Relaxed crystal structures

K2LiCoH6 (P-3m1), relaxed in r2SCAN:
{"group": "P-3m1", "cell": {"a": 5.582, "c": 4.693}, "sites": [["K", "2d", "1/3", "2/3", 0.276], ["Li", "1a", 0, 0, 0], ["Co", "1b", 0, 0, 0.5], ["H", "6i", 0.1315, 0.8685, 0.6914]]}

Cs2KCoH6 (Fm-3m), relaxed in r2SCAN:
{"group": "Fm-3m", "cell": {"a": 8.657}, "sites": [["Cs", "8c", 0.25, 0.25, 0.25], ["K", "4b", 0.5, 0.5, 0.5], ["Co", "4a", 0, 0, 0], ["H", "24e", 0.1819, 0, 0]]}

K2CoInH6 (Fm-3m), relaxed in r2SCAN:
{"group": "Fm-3m", "cell": {"a": 7.947}, "sites": [["K", "8c", 0.25, 0.25, 0.25], ["In", "4b", 0.5, 0.5, 0.5], ["Co", "4a", 0, 0, 0], ["H", "24e", 0.1991, 0, 0]]}

K2SrCoH5 (I4mm), relaxed in r2SCAN:
{"group": "I4mm", "cell": {"a": 5.659, "c": 8.386}, "sites": [["K", "4b", 0, 0.5, 0.25], ["Sr", "2a", 0, 0, 0.502], ["Co", "2a", 0, 0, 0.0134], ["H", "2a", 0, 0, 0.2141], ["H", "8c", 0.1977, 0.1977, 0.9943]]}

K2CoTlH6 (Fm-3m), relaxed in r2SCAN:
{"group": "Fm-3m", "cell": {"a": 8.051}, "sites": [["K", "8c", 0.25, 0.25, 0.25], ["Tl", "4b", 0.5, 0.5, 0.5], ["Co", "4a", 0, 0, 0], ["H", "24e", 0.1946, 0, 0]]}

K2CoTlH6 (Fm-3m), relaxed in PBE:
{"group": "Fm-3m", "cell": {"a": 8.15}, "sites": [["K", "8c", 0.25, 0.25, 0.25], ["Tl", "4b", 0.5, 0.5, 0.5], ["Co", "4a", 0, 0, 0], ["H", "24e", 0.1936, 0, 0]]}

K2CoH5 (P4/mmm), relaxed in r2SCAN:
{"group": "P4/mmm", "cell": {"a": 5.791, "c": 3.36}, "sites": [["K", "2e", 0, 0.5, 0.5], ["Co", "1a", 0, 0, 0], ["H", "1b", 0, 0, 0.5], ["H", "4j", 0.1896, 0.1896, 0]]}

K2CoH5 (P4/mmm), relaxed in PBE:
{"group": "P4/mmm", "cell": {"a": 5.846, "c": 3.389}, "sites": [["K", "2e", 0, 0.5, 0.5], ["Co", "1a", 0, 0, 0], ["H", "1b", 0, 0, 0.5], ["H", "4j", 0.1891, 0.1891, 0]]}

KLiCoH5 (Amm2), relaxed in r2SCAN:
{"group": "Amm2", "cell": {"a": 5.825, "b": 3.227, "c": 9.264}, "sites": [["K", "2b", 0.5, 0, 0.5], ["Li", "2a", 0, 0, 0.7343], ["Co", "2a", 0, 0, 0.0179], ["H", "2a", 0, 0, 0.51], ["H", "4c", 0.1851, 0, 0.138], ["H", "4c", 0.1868, 0, 0.9016]]}

K2CoCuH6 (I4/mmm), relaxed in r2SCAN:
{"group": "I4/mmm", "cell": {"a": 5.811, "c": 6.51}, "sites": [["K", "4d", 0, 0.5, 0.25], ["Cu", "2b", 0, 0, 0.5], ["Co", "2a", 0, 0, 0], ["H", "4e", 0, 0, 0.2519], ["H", "8h", 0.191, 0.191, 0]]}

K2CoCuH6 (Fm-3m), relaxed in r2SCAN:
{"group": "Fm-3m", "cell": {"a": 7.386}, "sites": [["K", "8c", 0.25, 0.25, 0.25], ["Cu", "4b", 0.5, 0.5, 0.5], ["Co", "4a", 0, 0, 0], ["H", "24e", 0.2223, 0, 0]]}

K2CoH5 (Immm), relaxed in r2SCAN:
{"group": "Immm", "cell": {"a": 6.899, "b": 9.484, "c": 3.399}, "sites": [["K", "4h", 0, 0.2905, 0.5], ["Co", "2a", 0, 0, 0], ["H", "2c", 0.5, 0.5, 0], ["H", "8n", 0.1575, 0.1154, 0]]}

KCo2O4H (P-3m1), relaxed in r2SCAN:
{"group": "P-3m1", "cell": {"a": 2.908, "c": 10.112}, "sites": [["K", "1a", 0, 0, 0], ["Co", "2d", "1/3", "2/3", 0.2895], ["O", "2c", 0, 0, 0.3813], ["O", "2d", "1/3", "2/3", 0.8063], ["H", "1b", 0, 0, 0.5]]}

CoO(OH) (R3m), relaxed in r2SCAN:
{"group": "R3m", "cell": {"a": 2.847, "c": 13.134}, "sites": [["Co", "3a", 0, 0, 0], ["O", "3a", 0, 0, 0.4073], ["O", "3a", 0, 0, 0.5952], ["H", "3a", 0, 0, 0.4879]]}

LiCo2O4H (P-3m1), relaxed in r2SCAN:
{"group": "P-3m1", "cell": {"a": 2.827, "c": 8.955}, "sites": [["Li", "1a", 0, 0, 0], ["Co", "2d", "1/3", "2/3", 0.2592], ["O", "2c", 0, 0, 0.3661], ["O", "2d", "1/3", "2/3", 0.8542], ["H", "1b", 0, 0, 0.5]]}
